Relaxed structures: bilayer NbO2I

The layers stand free in vacuum.

One layer alone (2 I, 2 Nb and 4 O atoms), relaxed in r2SCAN+rVV10:
8
Lattice="3.7608 0 0 0 3.9187 0 0 0 32.4" pbc="T T F"
I 2.821 3.915 17.773
O 0.94 1.974 19.927
Nb 0.94 0.185 20.051
O 2.821 3.898 20.766
O 0.94 0.021 22.112
Nb 2.821 3.733 22.826
O 2.821 1.945 22.951
I 0.94 0.004 25.105
